Relaxed surfaces of FeNi2 (I4/mmm)

Miller indices refer to the conventional cell with roughly a = 2.5 Å, c = 10.6 Å. A slab's termination, or an adsorbate's site, needn't be the most stable one. Unless it was free, the lattice is the bulk crystal's, which may come from another functional.

A (103) slab (5 Fe and 10 Ni atoms, net moment 20.4 μB), relaxed in RPBE:
15
Lattice="2.5419 0 0 -1.2709 6.5685 0 0 0 22.421" pbc="T T F"
Ni 0 1.428 7.09
Fe 1.271 3.626 7.086
Ni 0 5.805 7.124
Fe 1.271 2.122 9.131
Ni 0 4.306 9.136
Ni 1.271 6.507 9.147
Fe 1.271 0.667 11.211
Ni 0 2.859 11.204
Ni 1.271 5.043 11.217
Ni 0 1.395 13.274
Ni 1.271 3.595 13.285
Fe 0 5.78 13.29
Ni 1.271 2.097 15.297
Fe 0 4.275 15.335
Ni 1.271 6.473 15.331

A (103) slab with O added as an adsorbate (15 Fe, 30 Ni and 1 O atoms, net moment 62 μB), relaxed in RPBE with the first 27 atoms held:
46
Lattice="-3.8128 6.5685 0 -3.8128 -6.5685 0 0 0 22.421" pbc="T T F"
Ni -3.813 -5.14 5.84
Fe -5.084 -2.942 5.836
Fe -2.542 -2.942 5.836
Ni -5.084 1.428 5.84
Ni -2.542 1.428 5.84
Fe -3.813 3.626 5.836
Ni -6.355 -0.764 5.874
Ni -3.813 -0.764 5.874
Ni -1.271 -0.764 5.874
Ni -3.813 -2.262 7.886
Ni -5.084 -0.061 7.897
Ni -2.542 -0.061 7.897
Fe -6.355 2.122 7.881
Fe -3.813 2.122 7.881
Fe -1.271 2.122 7.881
Ni -5.084 4.306 7.886
Ni -2.542 4.306 7.886
Ni -3.813 6.507 7.897
Ni -3.813 -3.71 9.954
Ni -5.084 -1.525 9.967
Ni -2.542 -1.525 9.967
Fe -6.355 0.667 9.961
Fe -3.813 0.667 9.961
Fe -1.271 0.667 9.961
Ni -5.084 2.859 9.954
Ni -2.542 2.859 9.954
Ni -3.813 5.043 9.967
Ni -3.818 -5.174 12.007
Ni -5.079 -2.974 12.043
Fe -6.355 -0.795 12.018
Ni -5.079 1.394 12.007
Ni -2.542 1.373 12.037
Ni -3.818 3.595 12.043
Ni -2.542 -2.961 12.054
Fe -3.812 -0.797 12.05
Fe -1.272 -0.797 12.05
Ni -5.117 -0.09 14.043
Ni -6.355 2.058 14.009
Ni -3.811 2.099 14.03
Ni -1.273 2.1 14.03
Ni -3.78 6.478 14.043
Ni -2.542 -0.059 14.146
Fe -2.542 4.257 14.072
Fe -3.84 -2.328 14.176
Fe -5.057 4.24 14.176
O -2.542 -1.571 15.298

A (103) slab with O added as an adsorbate (15 Fe, 30 Ni and 1 O atoms, net moment 62.1 μB), relaxed in RPBE with the first 27 atoms held:
46
Lattice="-3.8128 6.5685 0 -3.8128 -6.5685 0 0 0 22.421" pbc="T T F"
Ni -3.813 -5.14 5.84
Fe -5.084 -2.942 5.836
Fe -2.542 -2.942 5.836
Ni -5.084 1.428 5.84
Ni -2.542 1.428 5.84
Fe -3.813 3.626 5.836
Ni -6.355 -0.764 5.874
Ni -3.813 -0.764 5.874
Ni -1.271 -0.764 5.874
Ni -3.813 -2.262 7.886
Ni -5.084 -0.061 7.897
Ni -2.542 -0.061 7.897
Fe -6.355 2.122 7.881
Fe -3.813 2.122 7.881
Fe -1.271 2.122 7.881
Ni -5.084 4.306 7.886
Ni -2.542 4.306 7.886
Ni -3.813 6.507 7.897
Ni -3.813 -3.71 9.954
Ni -5.084 -1.525 9.967
Ni -2.542 -1.525 9.967
Fe -6.355 0.667 9.961
Fe -3.813 0.667 9.961
Fe -1.271 0.667 9.961
Ni -5.084 2.859 9.954
Ni -2.542 2.859 9.954
Ni -3.813 5.043 9.967
Ni -3.827 -5.168 12.031
Ni -2.549 -2.971 12.041
Fe -6.363 -0.799 12.032
Fe -3.805 -0.799 12.032
Fe -1.271 -0.796 12.035
Ni -5.084 1.388 11.996
Ni -2.527 1.4 12.031
Ni -3.806 3.597 12.041
Ni -5.084 -2.969 12.05
Ni -5.084 -0.073 14.032
Ni -6.321 2.077 14.014
Ni -3.847 2.077 14.014
Ni -2.541 -0.118 14.056
Ni -1.271 2.013 14.149
Fe -5.084 4.271 14.083
Ni -3.814 6.451 14.056
Fe -3.803 -2.289 14.18
Fe -2.551 4.28 14.18
O -5.084 -3.058 15.315
